Relaxed crystal structures

Hg2CdTeSe2 (Cmc21), relaxed in r2SCAN+rVV10:
{"group": "Cmc2_1", "cell": {"a": 13.253, "b": 7.657, "c": 7.261}, "sites": [["Hg", "8b", 0.1714, 0.1624, 0], ["Cd", "4a", 0, 0.3137, 0.4726], ["Te", "4a", 0, 0.3329, 0.861], ["Se", "8b", 0.1694, 0.1632, 0.3675]]}

Ho3GaTe2 (Immm), relaxed in r2SCAN+rVV10:
{"group": "Immm", "cell": {"a": 4.167, "b": 6.006, "c": 13.067}, "sites": [["Ho", "2a", 0, 0, 0], ["Ho", "4i", 0, 0, 0.3499], ["Ga", "2d", 0.5, 0, 0.5], ["Te", "4j", 0.5, 0, 0.1736]]}

Cu2GeTe2Se (Imm2), relaxed in r2SCAN+rVV10:
{"group": "Imm2", "cell": {"a": 4.221, "b": 12.36, "c": 5.664}, "sites": [["Cu", "4d", 0, 0.3411, 0], ["Ge", "2a", 0, 0, 0.013], ["Te", "4d", 0, 0.1711, 0.7449], ["Se", "2b", 0, 0.5, 0.7599]]}

Cu2Ga2Te3Se (C2), relaxed in HSEsol:
{"group": "C2", "cell": {"a": 13.019, "b": 5.894, "c": 5.882, "beta": 116.35}, "sites": [["Cu", "4c", 0.1189, 0, 0.856], ["Ga", "4c", 0.1216, 0.4755, 0.382], ["Te", "2a", 0, 0.7414, 0], ["Te", "4c", 0.2497, 0.7353, 0.7606], ["Se", "2b", 0, 0.2358, 0.5]]}

Hg2CdTeSe2 (Imm2), relaxed in r2SCAN+rVV10:
{"group": "Imm2", "cell": {"a": 13.293, "b": 4.436, "c": 6.247}, "sites": [["Cd", "2a", 0, 0, 0], ["Hg", "4c", 0.3276, 0, 0.034], ["Te", "2b", 0, 0.5, 0.2735], ["Se", "4c", 0.1682, 0, 0.7747]]}
